Relaxed structures: F-43m AlSb(100) on P4/nmm BiOI(001)

4 cells of AlSb(100) on 5 of BiOI(001), with [01-1] along [120]; the film is strained by +2.5% and +2.5% in the plane and −2.6% along its normal. The learned potential PET-MAD placed the film on the substrate, for up to three pairs of terminations. DFT then relaxed up to 6 Å on each side of the interface, with the rest of the substrate held and the rest of the film rigid, and the same atoms of each slab alone.

The interface (32 Al, 20 Bi, 20 I, 20 O and 32 Sb atoms), relaxed in r2SCAN+rVV10:
124
Lattice="3.9947 7.9895 0 -7.9895 3.9947 0 0 0 53.76" pbc="T T F"
I -5.993 3.998 6.78
I -1.998 3.998 6.78
I 1.996 3.998 6.78
I -1.998 7.993 6.78
I 1.996 7.993 6.78
Bi -0.003 1.995 8.638
Bi -3.998 5.989 8.638
Bi -0.003 5.989 8.638
Bi -3.998 9.984 8.638
Bi -0.003 9.984 8.638
O 0 0 9.856
O -1.998 1.996 9.855
O -3.995 3.994 9.856
O 0 3.994 9.856
O -5.992 5.99 9.855
O -1.998 5.99 9.855
O 1.997 5.991 9.855
O -3.995 7.989 9.856
O 0 7.989 9.856
O -1.997 9.985 9.855
Bi -5.992 3.995 11.075
Bi -1.997 3.995 11.075
Bi 1.997 3.995 11.075
Bi -1.997 7.99 11.075
Bi 1.997 7.99 11.075
I -3.995 1.997 12.918
I 0 1.997 12.918
I -3.995 5.992 12.918
I 0 5.992 12.918
I -3.995 9.987 12.918
I -5.992 3.995 16.02
I -1.997 3.995 16.02
I 1.997 3.995 16.02
I -1.997 7.99 16.02
I 1.997 7.99 16.02
Bi -3.995 1.997 17.863
Bi 0 1.997 17.863
Bi -3.995 5.992 17.863
Bi 0 5.992 17.863
Bi -3.995 9.987 17.863
O -2 1.996 19.082
O -7.988 3.995 19.085
O -3.994 3.989 19.085
O 0.004 3.995 19.077
O -5.993 5.99 19.084
O -2.001 5.99 19.079
O 2.003 5.997 19.08
O -3.994 7.987 19.081
O -0.001 7.997 19.081
O -1.997 9.986 19.087
Bi -5.993 4.003 20.303
Bi -1.993 3.995 20.295
Bi 1.995 3.993 20.304
Bi -2.001 7.989 20.294
Bi 2.002 7.981 20.299
I -3.988 5.966 22.134
I -0.005 6.003 22.081
I 0.025 2.018 22.154
I -4.013 9.99 22.174
I -0.004 9.979 22.198
Al -3.88 2.52 25.786
Sb -1.602 1.377 25.917
Sb -6.148 3.689 25.867
Sb -0.163 5.649 25.949
Sb -3.601 7.415 25.89
Al 2.12 4.546 26.119
Al -0.898 3.514 27.533
Al -4.851 5.524 27.491
Al 1.089 7.537 27.529
Al -2.86 9.541 27.496
Sb 1.133 2.531 29.042
Sb 3.113 6.528 29.04
Sb -2.884 4.524 29.069
Sb -0.891 8.543 29.072
Al 0.118 0.538 30.565
Al -3.877 2.535 30.565
Al 2.115 4.532 30.565
Al -1.88 6.53 30.565
Sb -1.88 1.536 32.066
Sb -5.874 3.534 32.066
Sb 0.118 5.531 32.066
Sb -3.877 7.529 32.066
Al -0.881 3.534 33.568
Al -4.876 5.531 33.568
Al 1.116 7.529 33.568
Al -2.878 9.526 33.568
Sb 1.116 2.535 35.069
Sb -2.878 4.532 35.069
Sb 3.114 6.53 35.069
Sb -0.881 8.527 35.069
Al 0.118 0.538 36.571
Al -3.877 2.535 36.571
Al 2.115 4.532 36.571
Al -1.88 6.53 36.571
Sb -1.88 1.536 38.072
Sb -5.874 3.534 38.072
Sb 0.118 5.531 38.072
Sb -3.877 7.529 38.072
Al -0.881 3.534 39.573
Al -4.876 5.531 39.573
Al 1.116 7.529 39.573
Al -2.878 9.526 39.573
Sb 1.116 2.535 41.075
Sb -2.878 4.532 41.075
Sb 3.114 6.53 41.075
Sb -0.881 8.527 41.075
Al 0.118 0.538 42.576
Al -3.877 2.535 42.576
Al 2.115 4.532 42.576
Al -1.88 6.53 42.576
Sb -1.846 1.528 44.078
Sb -5.902 3.554 44.075
Sb 0.09 5.551 44.075
Sb -3.844 7.52 44.078
Al -0.879 3.542 45.626
Al -4.874 5.534 45.626
Al 1.118 7.532 45.626
Al -2.876 9.534 45.626
Al 0.116 0.546 46.532
Al -1.881 6.538 46.532
Sb 1.228 2.759 47.174
Sb -2.986 4.318 47.174
Sb 3.006 6.315 47.174
Sb -0.769 8.751 47.174

The strained slab of F-43m AlSb(100) alone (32 Al and 32 Sb atoms), relaxed in r2SCAN+rVV10:
64
Lattice="3.9947 7.9895 0 -7.9895 3.9947 0 0 0 34.56" pbc="T T F"
Sb -1.621 1.387 6.604
Sb -6.126 3.639 6.607
Sb -0.133 5.636 6.606
Sb -3.618 7.379 6.603
Al -3.873 2.512 6.857
Al 2.119 4.51 6.859
Al -0.879 3.512 8.217
Al -4.873 5.511 8.217
Al 1.119 7.508 8.217
Al -2.876 9.504 8.217
Sb 1.121 2.519 9.768
Sb -2.879 4.506 9.768
Sb 3.113 6.503 9.768
Sb -0.876 8.511 9.769
Al 0.121 0.516 11.273
Al -3.874 2.513 11.273
Al 2.118 4.511 11.273
Al -1.877 6.508 11.273
Sb -1.877 1.514 12.775
Sb -5.872 3.512 12.775
Sb 0.121 5.509 12.775
Sb -3.874 7.507 12.775
Al -0.878 3.512 14.276
Al -4.873 5.509 14.276
Al 1.119 7.507 14.276
Al -2.875 9.504 14.276
Sb 1.119 2.513 15.778
Sb -2.876 4.511 15.778
Sb 3.117 6.508 15.778
Sb -0.878 8.505 15.778
Al 0.121 0.516 17.279
Al -3.874 2.513 17.279
Al 2.118 4.511 17.279
Al -1.877 6.508 17.279
Sb -1.877 1.514 18.78
Sb -5.872 3.512 18.78
Sb 0.121 5.509 18.78
Sb -3.874 7.507 18.78
Al -0.878 3.512 20.282
Al -4.873 5.509 20.282
Al 1.119 7.507 20.282
Al -2.875 9.504 20.282
Sb 1.119 2.513 21.783
Sb -2.876 4.511 21.783
Sb 3.117 6.508 21.783
Sb -0.878 8.505 21.783
Al 0.121 0.516 23.285
Al -3.874 2.513 23.285
Al 2.118 4.511 23.285
Al -1.877 6.508 23.285
Sb -1.843 1.506 24.786
Sb -5.899 3.532 24.783
Sb 0.093 5.53 24.783
Sb -3.841 7.498 24.786
Al -0.876 3.52 26.334
Al -4.871 5.512 26.334
Al 1.121 7.51 26.334
Al -2.873 9.512 26.334
Al 0.119 0.524 27.241
Al -1.879 6.516 27.241
Sb 1.231 2.737 27.883
Sb -2.983 4.296 27.882
Sb 3.009 6.293 27.882
Sb -0.766 8.729 27.883

The interface (32 Al, 20 Bi, 20 I, 20 O and 32 Sb atoms), relaxed in r2SCAN+rVV10:
124
Lattice="3.9947 7.9895 0 -7.9895 3.9947 0 0 0 57.6" pbc="T T F"
I -5.993 3.998 7.208
I -1.998 3.998 7.208
I 1.996 3.998 7.208
I -1.998 7.993 7.208
I 1.996 7.993 7.208
Bi -0.003 1.995 9.066
Bi -3.998 5.989 9.066
Bi -0.003 5.989 9.066
Bi -3.998 9.984 9.066
Bi -0.003 9.984 9.066
O 0 0 10.283
O -1.998 1.996 10.283
O -3.995 3.994 10.283
O 0 3.994 10.283
O -5.992 5.99 10.283
O -1.998 5.99 10.283
O 1.997 5.991 10.283
O -3.995 7.989 10.283
O 0 7.989 10.283
O -1.997 9.985 10.283
Bi -5.992 3.995 11.503
Bi -1.997 3.995 11.503
Bi 1.997 3.995 11.503
Bi -1.997 7.99 11.503
Bi 1.997 7.99 11.503
I -3.995 1.997 13.346
I 0 1.997 13.346
I -3.995 5.992 13.346
I 0 5.992 13.346
I -3.995 9.987 13.346
I -5.992 3.995 16.448
I -1.997 3.995 16.448
I 1.997 3.995 16.448
I -1.997 7.99 16.448
I 1.997 7.99 16.448
Bi -3.995 1.997 18.291
Bi 0 1.997 18.291
Bi -3.995 5.992 18.291
Bi 0 5.992 18.291
Bi -3.995 9.987 18.291
O -2.003 1.999 19.505
O -4.002 3.992 19.51
O -0.001 3.995 19.501
O -5.991 5.989 19.507
O -2 5.993 19.507
O 2.002 5.993 19.503
O -3.989 7.989 19.508
O -0.001 7.992 19.51
O -1.997 9.984 19.515
O -3.994 11.982 19.509
Bi -5.989 3.995 20.723
Bi -1.996 3.992 20.721
Bi 1.996 3.998 20.722
Bi -2 7.993 20.722
Bi 1.995 7.989 20.722
I -0.015 2.022 22.545
I 0.022 5.978 22.541
I -4.007 5.982 22.588
I -3.998 9.983 22.596
I -0.002 9.976 22.603
Sb -6.782 4.411 25.769
Sb -1.693 6.908 25.81
Al -1.936 5.244 27.698
Al -6.481 6.036 27.687
Al -0.502 8.067 27.715
Al -3.885 11.198 27.704
Sb -0.207 3.646 29.029
Sb 1.8 7.632 29.047
Sb -4.211 5.638 29.068
Sb -2.2 9.631 29.082
Al -1.23 1.663 30.583
Al -5.197 3.641 30.588
Al 0.812 5.625 30.586
Al -3.217 7.637 30.584
Sb -3.206 2.644 32.096
Sb -7.201 4.642 32.096
Sb -1.209 6.639 32.096
Sb -5.204 8.636 32.096
Al -2.208 4.642 33.597
Al -6.202 6.639 33.597
Al -0.21 8.636 33.597
Al -4.205 10.634 33.597
Sb -0.21 3.643 35.099
Sb -4.205 5.64 35.099
Sb 1.787 7.638 35.099
Sb -2.207 9.635 35.099
Al -1.209 1.646 36.6
Al -5.204 3.643 36.6
Al 0.788 5.64 36.6
Al -3.206 7.638 36.6
Sb -3.206 2.644 38.101
Sb -7.201 4.642 38.101
Sb -1.209 6.639 38.101
Sb -5.204 8.636 38.101
Al -2.208 4.642 39.603
Al -6.202 6.639 39.603
Al -0.21 8.636 39.603
Al -4.205 10.634 39.603
Sb -0.21 3.643 41.104
Sb -4.205 5.64 41.104
Sb 1.787 7.638 41.104
Sb -2.207 9.635 41.104
Al -1.209 1.646 42.606
Al -5.204 3.643 42.606
Al 0.788 5.64 42.606
Al -3.206 7.638 42.606
Sb -3.206 2.644 44.107
Sb -7.201 4.642 44.107
Sb -1.209 6.639 44.107
Sb -5.204 8.636 44.107
Al -2.203 4.66 45.594
Al -6.215 6.621 45.605
Al -0.223 8.618 45.605
Al -4.2 10.652 45.594
Sb -0.212 3.664 47.111
Sb -4.191 5.656 47.111
Sb 1.801 7.653 47.111
Sb -2.21 9.656 47.111
Al -1.791 1.958 48.446
Al -4.611 3.369 48.447
Al 1.381 5.367 48.447
Al -3.789 7.95 48.446
Sb -3.258 2.548 50.439
Sb -5.256 8.54 50.439

The strained slab of F-43m AlSb(100) alone (32 Al and 32 Sb atoms), relaxed in r2SCAN+rVV10:
64
Lattice="3.9947 7.9895 0 -7.9895 3.9947 0 0 0 38.4" pbc="T T F"
Sb -1.199 6.627 6.827
Sb -7.473 4.767 6.854
Al -1.896 5.223 8.801
Al -6.5 6.039 8.804
Al -0.495 8.027 8.802
Al -3.913 11.216 8.805
Sb -0.202 3.64 10.17
Sb -4.204 5.616 10.156
Sb 1.786 7.615 10.171
Sb -2.197 9.633 10.157
Al -1.231 1.646 11.684
Al -5.196 3.628 11.698
Al 0.791 5.628 11.699
Al -3.234 7.64 11.682
Sb -3.217 2.636 13.199
Sb -7.211 4.633 13.199
Sb -1.219 6.63 13.199
Sb -5.214 8.628 13.199
Al -2.218 4.633 14.7
Al -6.213 6.63 14.7
Al -0.221 8.628 14.7
Al -4.215 10.625 14.7
Sb -0.221 3.634 16.202
Sb -4.215 5.632 16.202
Sb 1.777 7.629 16.202
Sb -2.218 9.627 16.202
Al -1.219 1.637 17.703
Al -5.214 3.634 17.703
Al 0.778 5.632 17.703
Al -3.217 7.629 17.703
Sb -3.217 2.636 19.205
Sb -7.211 4.633 19.205
Sb -1.219 6.63 19.205
Sb -5.214 8.628 19.205
Al -2.218 4.633 20.706
Al -6.213 6.63 20.706
Al -0.221 8.628 20.706
Al -4.215 10.625 20.706
Sb -0.221 3.634 22.207
Sb -4.215 5.632 22.207
Sb 1.777 7.629 22.207
Sb -2.218 9.627 22.207
Al -1.219 1.637 23.709
Al -5.214 3.634 23.709
Al 0.778 5.632 23.709
Al -3.217 7.629 23.709
Sb -3.217 2.636 25.21
Sb -7.211 4.633 25.21
Sb -1.219 6.63 25.21
Sb -5.214 8.628 25.21
Al -2.213 4.651 26.697
Al -6.226 6.612 26.708
Al -0.233 8.61 26.708
Al -4.21 10.643 26.697
Sb -0.223 3.655 28.214
Sb -4.201 5.647 28.214
Sb 1.791 7.645 28.214
Sb -2.22 9.648 28.214
Al -1.802 1.95 29.549
Al -3.799 7.942 29.549
Al -4.621 3.361 29.55
Al 1.371 5.358 29.55
Sb -3.269 2.54 31.542
Sb -5.266 8.532 31.542
